Relaxed point defects in BiY3O6 (Ia-3)

Each is one defect in a periodic cell, named by the atoms that it adds and removes. Nearby atoms may have rearranged, and its site needn't be the most stable one. Unless it was free, the lattice is the bulk crystal's, which may come from another functional.

O in place of one Y atom (Bi8O49Y23, charge -5), loosely relaxed in r2SCAN:
80
Lattice="0 0 -10.7348 0 10.7348 0 10.7348 0 0" pbc="T T T"
Y 2.752 5.019 -10.713
Y 8.094 5.711 -10.663
Y 2.669 10.404 -10.699
Y 8.139 0.322 -10.594
Y 0.082 7.977 -10.453
Y 5.433 2.76 -10.383
O 9.049 9.101 -10.377
O 9.355 2.069 -9.672
O 3.685 1.305 -9.573
O 6.972 4.127 -9.625
O 1.695 6.549 -9.555
O 1.21 3.744 -9.451
O 6.472 6.929 -9.539
O 4.284 9.183 -9.484
O 1.374 9.425 -9.268
O 6.421 1.194 -9.228
O 4.188 4.315 -9.203
O 9.576 6.452 -9.192
O 8.48 10.7 -8.339
Bi 8.189 8.572 -8.192
Bi 2.661 8.061 -8.08
Y 5.005 0.004 -8.04
Bi 2.721 2.701 -7.974
Y 0.336 5.34 -8.038
Y 5.833 5.382 -8.047
Bi 8.139 2.152 -7.94
O 1.433 1.302 -6.865
O 9.53 4.219 -6.926
O 4.166 6.459 -6.923
O 6.514 9.597 -6.865
O 4.323 1.545 -6.583
O 1.155 6.97 -6.631
O 6.455 3.839 -6.542
O 1.636 4.185 -6.473
O 6.978 6.627 -6.468
O 3.761 9.451 -6.469
O 9.384 8.808 -6.428
O 9.105 1.432 -5.96
Y 0.055 2.693 -5.693
Y 5.444 8.001 -5.715
Y 2.689 0.342 -5.385
Y 8.08 5.022 -5.426
Y 2.746 5.728 -5.388
Y 8.108 10.349 -5.395
Y 5.421 2.688 -5.018
Y 10.723 8.014 -5.001
O 1.591 9.473 -4.254
O 6.861 1.19 -4.222
O 3.816 4.103 -4.228
O 9.684 3.829 -4.104
O 9.126 6.646 -4.142
O 4.308 6.923 -4.091
O 1.162 1.598 -4.034
O 6.559 9.084 -4.023
O 1.315 6.478 -3.798
O 9.52 9.624 -3.751
O 4.064 1.13 -3.742
O 6.692 4.207 -3.731
Y 0.363 0 -2.673
Y 5.727 0.006 -2.666
Bi 8.127 2.619 -2.72
Bi 2.714 2.677 -2.683
Y 10.424 5.35 -2.711
Y 5.101 5.377 -2.687
Bi 2.727 8.087 -2.709
Bi 8.149 8.123 -2.533
O 9.535 1.11 -1.567
O 1.304 4.268 -1.561
O 6.69 6.541 -1.612
O 4.054 9.632 -1.6
O 6.549 1.656 -1.308
O 4.284 3.811 -1.298
O 9.722 6.834 -1.301
O 1.19 9.115 -1.347
O 9.135 4.093 -1.228
O 3.804 6.647 -1.151
O 1.606 1.269 -1.128
O 6.813 9.562 -1.113
Y 0.009 2.733 -0.353
Y 5.398 8.056 -0.325

O in place of one Y atom (Bi8O49Y23, charge +4, atomic moments summing to 0.9 μB), loosely relaxed in r2SCAN:
80
Lattice="0 0 -10.7348 0 10.7348 0 10.7348 0 0" pbc="T T T"
Y 8.061 0.356 -10.664
Y 5.393 2.717 -10.439
Y 10.655 8.107 -10.342
O 3.848 1.306 -9.628
O 1.534 6.699 -9.568
O 8.827 9.251 -9.58
O 9.282 2.018 -9.549
O 1.19 3.804 -9.468
O 7.037 4.082 -9.489
O 4.166 9.162 -9.475
O 6.596 7.04 -9.378
O 4.106 4.224 -9.137
O 6.658 1.281 -8.963
O 9.373 6.585 -8.976
O 1.317 9.858 -8.863
Bi 2.736 2.733 -8.146
Bi 8.035 2.687 -8.056
Y 0.34 5.359 -8.054
Y 5.737 5.355 -8.054
Bi 8.027 8.03 -8.054
Y 4.991 10.732 -8.056
Bi 2.739 7.988 -7.977
O 0.536 10.62 -7.931
O 1.356 0.838 -7.225
O 9.375 4.134 -7.131
O 6.65 9.437 -7.148
O 4.104 6.498 -6.978
O 6.602 3.673 -6.732
O 4.172 1.557 -6.636
O 7.03 6.634 -6.619
O 1.196 6.935 -6.649
O 9.266 8.691 -6.553
O 8.835 1.468 -6.528
O 1.527 4.032 -6.537
O 3.841 9.412 -6.492
Y 10.663 2.612 -5.764
Y 5.389 8.007 -5.675
Y 8.056 10.365 -5.448
Y 2.734 0.246 -5.287
Y 8.113 5.018 -5.344
Y 2.674 5.648 -5.344
Y 5.383 2.63 -5.037
Y 10.732 8.008 -5.033
O 1.104 1.482 -4.262
O 3.873 4.116 -4.283
O 6.923 1.2 -4.233
O 9.67 3.787 -4.207
O 9.134 6.618 -4.176
O 1.637 9.393 -4.163
O 4.195 6.968 -4.075
O 6.555 9.122 -4.144
O 9.505 9.655 -3.892
O 4.087 1.143 -3.764
O 6.693 4.201 -3.825
O 1.263 6.458 -3.818
Bi 8.089 2.61 -2.712
Bi 2.658 2.739 -2.742
Y 5.077 5.36 -2.692
Y 10.396 5.362 -2.687
Bi 8.09 8.111 -2.667
Y 0.348 10.727 -2.684
Y 5.732 10.729 -2.688
Bi 2.657 7.981 -2.638
O 1.262 4.266 -1.56
O 6.69 6.518 -1.551
O 4.083 9.582 -1.606
O 9.507 1.07 -1.486
O 4.204 3.766 -1.3
O 1.64 1.329 -1.21
O 6.558 1.6 -1.233
O 9.133 4.102 -1.2
O 9.666 6.935 -1.168
O 3.869 6.613 -1.104
O 1.105 9.239 -1.096
O 6.923 9.521 -1.144
Y 10.733 2.719 -0.343
Y 5.387 8.09 -0.34
Y 2.732 10.476 -0.087
Y 2.675 5.077 -0.036
Y 8.111 5.701 -0.032

O in place of one Y atom (Bi8O49Y23, charge +2, atomic moments summing to 0.9 μB), loosely relaxed in r2SCAN:
80
Lattice="0 0 -10.7348 0 10.7348 0 10.7348 0 0" pbc="T T T"
Y 8.054 0.35 -10.682
Y 5.392 2.719 -10.447
Y 10.663 8.116 -10.327
O 3.825 1.307 -9.646
O 9.322 1.932 -9.603
O 6.947 4.133 -9.576
O 1.513 6.693 -9.595
O 8.821 9.247 -9.591
O 1.152 3.807 -9.47
O 4.189 9.172 -9.501
O 6.594 7.078 -9.38
O 4.089 4.242 -9.153
O 6.614 1.188 -9.091
O 9.364 6.581 -8.976
O 1.325 9.856 -8.929
Bi 2.722 2.717 -8.135
Y 5.73 5.342 -8.059
Bi 8.023 8.035 -8.055
Y 4.987 10.733 -8.081
Bi 8.074 2.618 -8.037
Y 0.336 5.363 -8.034
Bi 2.728 8.003 -7.992
O 0.558 10.563 -7.882
O 1.397 0.818 -7.202
O 6.662 9.462 -7.144
O 9.436 4.18 -7.028
O 4.125 6.48 -6.943
O 4.229 1.553 -6.632
O 6.516 3.806 -6.639
O 7.048 6.664 -6.63
O 1.177 6.927 -6.637
O 9.269 8.681 -6.551
O 1.556 4.047 -6.519
O 3.859 9.411 -6.475
O 8.962 1.406 -6.427
Y 10.691 2.624 -5.739
Y 5.385 8.005 -5.683
Y 8.102 5.025 -5.364
Y 2.679 5.659 -5.352
Y 8.079 10.36 -5.439
Y 2.741 0.25 -5.318
Y 5.378 2.659 -5.038
Y 0.003 8 -5.039
O 3.862 4.128 -4.265
O 6.919 1.21 -4.249
O 1.122 1.48 -4.239
O 9.663 3.785 -4.173
O 9.133 6.62 -4.174
O 1.646 9.391 -4.178
O 4.209 6.975 -4.061
O 6.549 9.119 -4.141
O 9.514 9.635 -3.878
O 4.08 1.143 -3.76
O 6.695 4.213 -3.783
O 1.254 6.455 -3.814
Y 5.722 0 -2.706
Bi 8.088 2.621 -2.722
Bi 2.657 2.734 -2.742
Y 5.07 5.361 -2.677
Y 10.39 5.366 -2.679
Bi 8.089 8.102 -2.666
Y 0.357 10.722 -2.692
Bi 2.653 7.989 -2.631
O 1.257 4.275 -1.566
O 6.683 6.525 -1.553
O 4.078 9.59 -1.618
O 9.504 1.071 -1.542
O 6.548 1.603 -1.269
O 4.194 3.766 -1.307
O 1.633 1.32 -1.205
O 9.127 4.107 -1.191
O 9.66 6.946 -1.169
O 6.917 9.516 -1.169
O 3.864 6.612 -1.084
O 1.094 9.226 -1.117
Y 10.73 2.705 -0.351
Y 5.379 8.104 -0.345
Y 2.714 10.472 -0.061
Y 2.659 5.07 -0.021
Y 8.083 5.701 -0.018

O in place of one Y atom (Bi8O49Y23, charge -2, atomic moments summing to 0.9 μB), loosely relaxed in r2SCAN:
80
Lattice="0 0 -10.7348 0 10.7348 0 10.7348 0 0" pbc="T T T"
Y 5.406 2.72 -10.407
Y 0.014 8.111 -10.401
O 9.014 9.32 -9.973
O 3.791 1.289 -9.621
O 9.405 1.865 -9.627
O 6.965 4.142 -9.635
O 1.664 6.635 -9.553
O 1.152 3.817 -9.462
O 6.537 6.982 -9.517
O 4.269 9.114 -9.464
O 6.615 1.118 -9.191
O 4.155 4.301 -9.225
O 1.436 9.463 -9.215
O 9.481 6.551 -9.141
Bi 8.041 8.166 -8.258
Y 5.032 0.04 -8.084
Y 0.349 5.392 -8.054
Y 5.746 5.369 -8.091
Bi 2.678 8.094 -8.1
Bi 8.117 2.589 -8.028
Bi 2.671 2.697 -8.005
O 9.476 4.286 -6.987
O 4.086 6.574 -7.037
O 6.598 9.687 -6.967
O 1.402 1.321 -6.891
O 1.206 7.051 -6.683
O 9.824 9.422 -6.661
O 4.293 1.568 -6.637
O 6.437 3.863 -6.61
O 6.898 6.641 -6.565
O 3.73 9.45 -6.578
O 1.601 4.203 -6.528
O 8.979 1.492 -6.255
O 8.938 8.295 -6.133
Y 10.73 2.666 -5.755
Y 5.439 8.087 -5.754
Y 2.659 0.365 -5.41
Y 8.054 5.079 -5.413
Y 2.733 5.742 -5.397
Y 8.114 10.402 -5.419
Y 5.403 2.691 -5.047
Y 0.045 8.064 -5.004
O 3.81 4.128 -4.274
O 6.915 1.24 -4.218
O 1.644 9.49 -4.216
O 1.125 1.601 -4.094
O 9.641 3.817 -4.133
O 9.145 6.601 -4.135
O 4.277 6.973 -4.144
O 6.516 9.143 -4.103
O 4.074 1.144 -3.795
O 6.663 4.25 -3.795
O 1.298 6.501 -3.839
O 9.522 9.627 -3.748
Y 0.366 0.031 -2.688
Y 5.715 0.021 -2.704
Bi 2.688 2.702 -2.711
Bi 8.092 2.679 -2.749
Y 5.065 5.381 -2.712
Y 10.416 5.365 -2.703
Bi 2.707 8.082 -2.689
Bi 8.113 8.095 -2.684
O 9.51 1.159 -1.63
O 1.303 4.272 -1.583
O 6.666 6.506 -1.6
O 4.075 9.615 -1.593
O 6.514 1.632 -1.305
O 4.268 3.798 -1.308
O 9.681 6.93 -1.267
O 1.16 9.169 -1.294
O 9.168 4.122 -1.192
O 3.818 6.644 -1.152
O 6.878 9.529 -1.179
O 1.612 1.295 -1.14
Y 5.404 8.07 -0.384
Y 0.002 2.713 -0.338
Y 8.097 0.397 -0.01
Y 2.727 5.038 -0.007
Y 8.092 5.703 -0.03
Y 2.688 10.43 -0.001

O in place of one Y atom (Bi8O49Y23, charge -4, atomic moments summing to 0.9 μB), loosely relaxed in r2SCAN:
80
Lattice="0 0 -10.7348 0 10.7348 0 10.7348 0 0" pbc="T T T"
Y 2.756 5.008 -10.726
Y 8.073 5.708 -10.674
Y 2.65 10.394 -10.706
Y 8.14 0.327 -10.579
Y 0.076 7.963 -10.452
Y 5.451 2.745 -10.395
O 9.074 9.132 -10.304
O 9.351 2.078 -9.65
O 6.934 4.129 -9.623
O 1.694 6.529 -9.556
O 6.43 6.901 -9.551
O 3.648 1.325 -9.543
O 4.279 9.208 -9.482
O 1.242 3.691 -9.431
O 6.41 1.176 -9.25
O 1.382 9.397 -9.26
O 9.564 6.44 -9.195
O 4.131 4.219 -9.113
O 8.451 10.718 -8.251
Bi 8.186 8.578 -8.198
Y 0.334 5.355 -8.052
Bi 2.67 8.054 -8.081
Bi 2.716 2.698 -8.018
Y 5.832 5.384 -8.02
Y 5.013 10.729 -8.032
Bi 8.139 2.168 -7.92
O 1.445 1.336 -6.928
O 9.551 4.227 -6.922
O 4.17 6.474 -6.92
O 6.488 9.601 -6.84
O 4.27 1.61 -6.632
O 1.726 4.152 -6.554
O 1.171 6.945 -6.634
O 6.462 3.844 -6.528
O 6.971 6.618 -6.453
O 9.407 8.79 -6.461
O 3.74 9.467 -6.484
O 9.136 1.462 -5.953
Y 0.058 2.731 -5.689
Y 5.454 8.001 -5.703
Y 2.678 0.344 -5.384
Y 8.083 5.029 -5.409
Y 2.768 5.73 -5.381
Y 8.125 10.365 -5.44
Y 5.419 2.697 -5.017
Y 10.727 8.01 -5.003
O 6.847 1.174 -4.26
O 1.596 9.473 -4.26
O 3.819 4.106 -4.217
O 1.175 1.6 -4.061
O 9.712 3.86 -4.11
O 9.115 6.66 -4.128
O 4.303 6.919 -4.088
O 6.575 9.071 -4.014
O 4.061 1.136 -3.762
O 1.313 6.47 -3.804
O 9.528 9.637 -3.789
O 6.699 4.186 -3.713
Y 5.739 0.004 -2.676
Bi 8.139 2.601 -2.739
Bi 2.714 2.672 -2.685
Y 5.106 5.379 -2.681
Y 10.425 5.359 -2.694
Bi 2.728 8.082 -2.701
Y 0.36 10.731 -2.685
Bi 8.145 8.133 -2.557
O 6.691 6.563 -1.631
O 4.055 9.635 -1.603
O 9.543 1.092 -1.541
O 1.296 4.269 -1.526
O 6.565 1.681 -1.336
O 4.279 3.816 -1.274
O 9.703 6.828 -1.282
O 1.184 9.116 -1.344
O 9.111 4.072 -1.237
O 1.611 1.267 -1.143
O 3.804 6.642 -1.142
O 6.821 9.583 -1.099
Y 10.733 2.713 -0.362
Y 5.401 8.071 -0.327

O in place of one Bi atom (Bi7O49Y24, charge -1), loosely relaxed in r2SCAN:
80
Lattice="0 0 -10.7348 0 10.7348 0 10.7348 0 0" pbc="T T T"
Y 2.646 5.009 -10.702
Y 8.094 5.686 -10.726
Y 10.731 8.078 -10.45
Y 5.292 2.665 -10.349
O 4.003 1.11 -9.743
O 0.989 3.941 -9.671
O 1.605 6.71 -9.634
O 9.065 9.439 -9.611
O 7.161 3.977 -9.481
O 4.327 4.471 -9.533
O 6.578 6.947 -9.488
O 4.18 9.059 -9.473
O 9.481 1.7 -9.424
O 1.136 9.768 -9.364
O 9.511 6.495 -9.202
O 6.746 1.231 -9.004
Bi 8.078 2.65 -8.089
Y 0.38 5.306 -8.104
Bi 8.028 7.945 -8.069
Y 10.373 10.7 -8.054
Y 4.992 0.011 -8.034
Bi 2.586 8.155 -8.015
Y 5.528 5.238 -7.91
O 9.402 4.068 -7.181
O 4.039 6.781 -7.189
O 6.62 9.527 -7.005
O 1.046 0.894 -6.705
O 8.944 1.312 -6.667
O 6.779 3.489 -6.711
O 1.111 6.946 -6.654
O 9.584 9.21 -6.604
O 4.383 1.316 -6.472
O 6.899 6.532 -6.476
O 3.757 9.451 -6.461
O 1.294 4.196 -6.379
O 4.39 4.374 -6.333
Y 0.049 2.649 -5.774
Y 5.332 8.027 -5.761
Y 2.773 5.548 -5.562
Y 2.689 0.36 -5.433
Y 8.042 4.959 -5.405
Y 7.956 10.378 -5.401
Y 5.189 2.794 -5.18
Y 0.011 8.034 -5.078
O 9.162 6.57 -4.314
O 1.528 9.509 -4.271
O 6.955 1.252 -4.182
O 9.536 3.717 -4.17
O 4.274 6.828 -4.171
O 6.427 9.179 -4.134
O 1.222 1.725 -3.979
O 3.479 4.007 -3.954
O 6.59 4.222 -3.834
O 9.397 9.581 -3.766
O 1.256 6.543 -3.746
O 3.984 1.254 -3.587
Y 10.39 5.345 -2.789
Bi 2.688 8.019 -2.798
Bi 7.966 2.66 -2.744
Y 4.966 5.337 -2.695
Bi 7.995 7.995 -2.736
Y 0.317 10.673 -2.716
Y 5.681 10.731 -2.653
Bi 2.645 2.643 -2.648
O 1.296 4.065 -1.781
O 6.596 6.388 -1.564
O 4.147 9.552 -1.577
O 9.484 1.064 -1.528
O 1.143 9.133 -1.368
O 1.704 1.315 -1.254
O 4.072 3.547 -1.34
O 9.574 6.959 -1.338
O 6.493 1.557 -1.218
O 9.218 4.121 -1.168
O 3.733 6.58 -1.227
O 6.955 9.416 -1.166
Y 10.716 2.708 -0.354
Y 5.33 7.961 -0.319
Y 8.018 0.3 -0.03
Y 2.762 10.393 -0.016

O in place of one Bi atom (Bi7O49Y24, charge -3), loosely relaxed in r2SCAN:
80
Lattice="0 0 -10.7348 0 10.7348 0 10.7348 0 0" pbc="T T T"
Y 2.669 4.977 -10.699
Y 2.722 10.427 -10.718
Y 5.289 2.674 -10.367
Y 0.024 8.032 -10.444
O 3.903 1.16 -9.727
O 9.165 9.43 -9.675
O 0.981 3.924 -9.591
O 7.033 4.073 -9.646
O 1.594 6.651 -9.64
O 9.615 1.546 -9.512
O 6.534 6.929 -9.506
O 4.253 9.077 -9.483
O 4.219 4.388 -9.328
O 6.675 1.084 -9.155
O 9.495 6.49 -9.171
O 1.272 9.566 -9.188
Y 4.996 0.052 -8.09
Bi 8.058 2.65 -8.098
Y 0.358 5.317 -8.081
Y 5.701 5.326 -8.112
Bi 2.706 8.023 -8.082
Bi 8.052 8.041 -8.08
Y 10.424 10.712 -8.067
O 9.469 4.17 -7.018
O 4.15 6.482 -6.963
O 6.634 9.573 -6.978
O 1.147 0.923 -6.827
O 6.513 3.775 -6.666
O 1.183 6.971 -6.652
O 9.59 9.119 -6.653
O 1.656 4.02 -6.554
O 9.073 1.212 -6.542
O 4.405 1.421 -6.543
O 7.005 6.63 -6.521
O 3.776 9.403 -6.513
Y 0.008 2.552 -5.744
Y 5.387 8.034 -5.75
Y 2.719 0.357 -5.465
Y 8.075 4.971 -5.418
Y 8.028 10.375 -5.389
O 0.901 4.541 -5.332
Y 2.743 5.733 -5.341
Y 5.365 2.647 -5.077
Y 0.041 8.049 -5.056
O 3.815 4.095 -4.264
O 9.212 6.574 -4.313
O 1.589 9.489 -4.263
O 6.983 1.261 -4.216
O 1.121 1.562 -4.089
O 9.467 3.638 -4.091
O 4.288 6.928 -4.125
O 6.489 9.137 -4.12
O 4.118 1.117 -3.755
O 6.631 4.273 -3.826
O 9.46 9.571 -3.802
O 1.308 6.628 -3.693
Y 10.443 5.3 -2.792
Y 0.335 0.001 -2.711
Y 5.709 0 -2.672
Bi 2.685 2.676 -2.727
Bi 8.001 2.709 -2.663
Y 5.025 5.339 -2.694
Bi 8.054 7.992 -2.726
Bi 2.704 8.107 -2.712
O 1.285 4.205 -1.674
O 9.435 1.12 -1.638
O 6.65 6.446 -1.593
O 4.155 9.627 -1.535
O 4.241 3.74 -1.326
O 9.636 6.921 -1.336
O 1.143 9.126 -1.321
O 1.574 1.244 -1.164
O 6.448 1.505 -1.223
O 9.205 4.116 -1.175
O 3.773 6.626 -1.166
O 7.007 9.395 -1.172
Y 5.363 8.014 -0.355
Y 0.031 2.696 -0.339
Y 8.048 0.321 -0.026
Y 8.098 5.68 -0.023

O in place of one Bi atom (Bi7O49Y24, charge -5), relaxed in r2SCAN:
80
Lattice="0 0 -10.7348 0 10.7348 0 10.7348 0 0" pbc="T T T"
Y 8.088 0.394 -10.707
Y 2.664 5.038 -10.659
Y 8.078 5.735 -10.721
Y 5.317 2.752 -10.372
Y 0.026 8.095 -10.388
O 3.946 1.223 -9.786
O 1.002 3.955 -9.596
O 7.061 4.108 -9.589
O 1.564 6.703 -9.627
O 9.187 9.523 -9.615
O 9.597 1.671 -9.469
O 6.466 6.902 -9.538
O 4.253 9.189 -9.501
O 4.227 4.406 -9.311
O 1.284 9.69 -9.31
O 6.68 1.166 -9.152
O 9.453 6.552 -9.138
Y 5.001 0.108 -8.09
Y 0.388 5.323 -8.051
Y 5.663 5.385 -8.068
Bi 8.001 8.149 -8.095
Bi 8.082 2.672 -8.049
Bi 2.537 8.257 -7.912
Y 10.584 10.729 -7.892
O 1.202 1.396 -6.99
O 9.421 4.287 -6.976
O 6.618 9.673 -6.962
O 4.136 6.534 -6.895
O 1.141 6.903 -6.665
O 6.472 3.856 -6.604
O 9.378 9.081 -6.633
O 1.241 9.557 -6.608
O 9.14 1.255 -6.472
O 4.355 1.476 -6.544
O 6.981 6.707 -6.52
O 3.914 9.481 -6.512
O 1.465 4.259 -6.349
Y 0.066 2.755 -5.771
Y 5.371 8.083 -5.708
Y 2.556 0.361 -5.605
Y 8.041 5.085 -5.391
Y 2.674 5.719 -5.409
Y 8.02 10.426 -5.387
Y 0.16 8.259 -5.175
Y 5.316 2.676 -5.071
O 6.923 1.29 -4.231
O 3.826 4.168 -4.246
O 9.094 6.722 -4.232
O 1.096 1.599 -4.133
O 9.587 3.869 -4.119
O 4.258 7.023 -4.052
O 6.519 9.177 -4.067
O 1.747 9.539 -4.023
O 1.238 6.591 -3.851
O 9.538 9.703 -3.851
O 6.663 4.285 -3.761
O 4.096 1.207 -3.692
Y 0.378 0.059 -2.682
Y 5.694 0.054 -2.66
Bi 2.681 2.728 -2.749
Bi 8.062 2.724 -2.711
Y 5.037 5.405 -2.676
Y 10.407 5.435 -2.744
Bi 8.128 8.108 -2.693
Bi 2.64 8.061 -2.632
O 1.257 4.329 -1.651
O 9.474 1.152 -1.582
O 6.709 6.553 -1.648
O 4.098 9.593 -1.626
O 6.53 1.65 -1.275
O 4.235 3.765 -1.339
O 9.647 6.97 -1.269
O 1.087 9.188 -1.282
O 1.602 1.335 -1.166
O 9.141 4.14 -1.176
O 3.871 6.599 -1.078
O 6.927 9.537 -1.077
Y 0.032 2.758 -0.323
Y 5.353 8.072 -0.32
Y 2.743 10.475 -0.015

O in place of one Bi atom (Bi7O49Y24, charge -2, atomic moments summing to 0.9 μB), loosely relaxed in r2SCAN:
80
Lattice="0 0 -10.7348 0 10.7348 0 10.7348 0 0" pbc="T T T"
Y 2.649 5.018 -10.709
Y 8.089 5.688 -10.728
Y 0.003 8.06 -10.451
Y 5.285 2.691 -10.349
O 3.993 1.115 -9.755
O 1.012 3.925 -9.645
O 1.617 6.714 -9.608
O 9.05 9.425 -9.619
O 7.156 3.987 -9.471
O 4.308 4.472 -9.492
O 6.578 6.956 -9.472
O 4.162 9.051 -9.456
O 9.48 1.682 -9.438
O 1.107 9.753 -9.389
O 9.517 6.484 -9.205
O 6.741 1.231 -9.005
Bi 8.086 2.646 -8.092
Y 0.399 5.297 -8.094
Bi 8.04 7.943 -8.066
Y 10.377 10.697 -8.068
Y 4.98 0.017 -8.043
Bi 2.582 8.167 -7.993
Y 5.537 5.251 -7.916
O 9.407 4.072 -7.181
O 4.04 6.803 -7.215
O 6.634 9.529 -7.024
O 1.067 0.897 -6.761
O 8.955 1.307 -6.665
O 6.798 3.477 -6.708
O 1.116 6.928 -6.637
O 9.597 9.213 -6.6
O 4.365 1.345 -6.516
O 6.906 6.532 -6.472
O 3.772 9.46 -6.45
O 1.306 4.18 -6.368
O 4.413 4.389 -6.339
Y 0.061 2.621 -5.764
Y 5.335 8.031 -5.769
Y 2.789 5.541 -5.541
Y 2.688 0.371 -5.433
Y 8.052 4.956 -5.399
Y 7.965 10.376 -5.405
Y 5.187 2.788 -5.178
Y 0.014 8.032 -5.07
O 9.175 6.564 -4.318
O 1.517 9.506 -4.286
O 6.975 1.262 -4.19
O 9.541 3.717 -4.163
O 4.283 6.845 -4.189
O 6.432 9.181 -4.151
O 1.162 1.65 -4.014
O 3.508 4.039 -3.951
O 6.586 4.227 -3.845
O 9.385 9.561 -3.762
O 4.048 1.197 -3.678
O 1.273 6.553 -3.737
Y 10.406 5.338 -2.768
Bi 2.695 8.039 -2.812
Bi 7.961 2.667 -2.732
Y 4.962 5.334 -2.695
Bi 7.983 7.984 -2.743
Y 0.309 10.685 -2.709
Y 5.677 10.733 -2.678
Bi 2.665 2.619 -2.622
O 1.274 4.126 -1.722
O 9.436 1.073 -1.554
O 4.152 9.579 -1.56
O 6.588 6.393 -1.546
O 1.15 9.08 -1.386
O 4.166 3.645 -1.314
O 9.557 6.966 -1.34
O 1.554 1.235 -1.16
O 6.481 1.548 -1.218
O 9.194 4.131 -1.164
O 3.722 6.613 -1.229
O 6.959 9.4 -1.174
Y 10.724 2.718 -0.352
Y 5.315 7.973 -0.316
Y 8.004 0.296 -0.037
Y 2.727 10.395 -0.021

Y in place of one O atom (Bi8O47Y25, charge +1), loosely relaxed in r2SCAN:
80
Lattice="0 0 -10.7348 0 10.7348 0 10.7348 0 0" pbc="T T T"
Y 8.027 0.323 -10.718
Y 5.484 2.811 -10.722
Y 2.688 5.045 -10.693
Y 0.019 8.026 -10.392
O 3.986 1.305 -9.661
O 6.894 4.182 -9.681
O 1.63 6.66 -9.553
O 9.105 9.438 -9.578
O 9.469 1.608 -9.472
O 1.043 3.895 -9.506
O 6.595 7.111 -9.492
O 4.172 9.07 -9.528
O 4.194 4.362 -9.186
O 9.522 6.448 -9.185
O 1.226 9.538 -9.157
O 6.518 1.307 -8.969
Bi 2.053 2.046 -8.464
Bi 8.163 2.741 -8.072
Y 5.742 5.631 -8.123
Y 5.136 10.387 -8.111
Y 10.384 10.725 -8.087
Y 4.841 2.678 -7.955
Y 0.36 5.339 -7.985
Bi 2.599 8.033 -8.017
Bi 8.206 7.997 -7.997
O 4.098 6.538 -6.956
O 6.727 9.491 -6.975
O 9.426 4.295 -6.886
O 1.106 0.92 -6.694
O 6.224 3.769 -6.655
O 9.069 1.326 -6.572
O 1.125 6.967 -6.619
O 9.66 9.191 -6.613
O 6.928 6.594 -6.454
O 3.875 9.495 -6.47
O 1.462 4.112 -6.394
Y 0.007 2.687 -5.648
Y 5.373 8.03 -5.648
Y 2.675 5.649 -5.388
Y 8.068 10.413 -5.383
Y 2.708 0.303 -5.328
Y 8.052 5.064 -5.312
Y 0.028 8.068 -5.013
Y 5.429 2.695 -4.761
O 7.014 1.242 -4.18
O 3.827 4.141 -4.21
O 9.149 6.652 -4.235
O 1.622 9.458 -4.198
O 9.62 3.796 -4.07
O 4.216 6.988 -4.081
O 6.542 9.139 -4.1
O 1.113 1.594 -4.034
O 4.129 1.141 -3.778
O 1.275 6.482 -3.795
O 9.489 9.63 -3.8
O 6.693 4.237 -3.702
Bi 2.613 2.707 -2.701
Bi 8.182 2.656 -2.681
Y 5.024 5.433 -2.695
Y 10.435 5.371 -2.677
Bi 2.666 8.03 -2.662
Bi 8.099 8.078 -2.678
Y 0.351 10.717 -2.666
Y 5.721 10.688 -2.697
O 1.266 4.218 -1.57
O 6.658 6.53 -1.607
O 4.091 9.605 -1.605
O 9.485 1.062 -1.513
O 6.567 1.54 -1.298
O 4.215 3.845 -1.329
O 9.649 6.946 -1.284
O 1.622 1.279 -1.175
O 1.132 9.168 -1.235
O 9.164 4.078 -1.122
O 3.796 6.624 -1.12
O 6.942 9.488 -1.123
Y 5.368 8.056 -0.389
Y 0.023 2.651 -0.309
Y 8.094 5.729 -0.033
Y 2.658 10.405 0

Y in place of one O atom (Bi8O47Y25, charge +3), loosely relaxed in r2SCAN:
80
Lattice="0 0 -10.7348 0 10.7348 0 10.7348 0 0" pbc="T T T"
Y 8.069 0.303 -10.726
Y 2.66 5.055 -10.674
Y 10.732 8.05 -10.411
O 4.073 1.205 -9.592
O 6.72 4.099 -9.643
O 9.12 9.434 -9.55
O 1.033 3.963 -9.528
O 1.643 6.732 -9.519
O 6.567 7.089 -9.48
O 4.141 8.963 -9.515
O 9.656 1.587 -9.449
O 9.488 6.432 -9.214
O 1.245 9.678 -9.197
O 4.086 4.162 -9.061
O 6.688 1.188 -9.012
Y 5.134 10.335 -8.239
Y 5.255 2.665 -8.079
Bi 8.366 2.736 -8.123
Y 5.66 5.672 -8.107
Bi 2.288 2.364 -8.013
Y 0.318 5.384 -8.037
Bi 8.192 7.992 -7.996
Bi 2.528 8.109 -7.987
Y 10.409 10.691 -8.042
O 4.032 6.624 -7.004
O 6.732 9.498 -7.012
O 9.454 4.282 -6.868
O 1.177 0.938 -6.707
O 9.103 1.346 -6.576
O 6.261 3.766 -6.586
O 1.544 3.971 -6.562
O 1.085 6.908 -6.6
O 9.666 9.182 -6.605
O 6.869 6.582 -6.468
O 3.941 9.673 -6.499
Y 5.36 8.08 -5.667
Y 10.708 2.676 -5.614
Y 2.669 5.672 -5.405
Y 8.063 10.401 -5.383
Y 8.022 5.061 -5.309
Y 2.65 0.255 -5.236
Y 10.729 8.034 -4.997
Y 5.394 2.768 -4.752
O 6.969 1.256 -4.261
O 3.768 4.161 -4.201
O 9.118 6.642 -4.228
O 1.588 9.427 -4.187
O 9.618 3.814 -4.078
O 4.18 6.99 -4.132
O 6.54 9.146 -4.131
O 1.072 1.572 -4.019
O 4.122 1.157 -3.825
O 1.261 6.452 -3.808
O 9.469 9.626 -3.785
O 6.653 4.225 -3.68
Bi 8.187 2.632 -2.701
Bi 2.575 2.728 -2.702
Y 10.403 5.386 -2.67
Y 4.992 5.46 -2.701
Bi 8.083 8.066 -2.669
Y 5.721 10.676 -2.738
Bi 2.642 8.007 -2.648
Y 0.319 10.705 -2.632
O 1.269 4.253 -1.581
O 6.635 6.512 -1.596
O 4.093 9.599 -1.621
O 9.498 1.098 -1.508
O 6.577 1.523 -1.353
O 4.163 3.855 -1.337
O 9.602 6.947 -1.265
O 1.136 9.162 -1.237
O 1.64 1.305 -1.108
O 9.126 4.06 -1.119
O 3.784 6.616 -1.117
O 6.943 9.492 -1.117
Y 5.37 8.038 -0.411
Y 0.049 2.713 -0.326
Y 5.385 2.707 -0.103
Y 8.034 5.684 -0.023
Y 2.693 10.417 -0.025
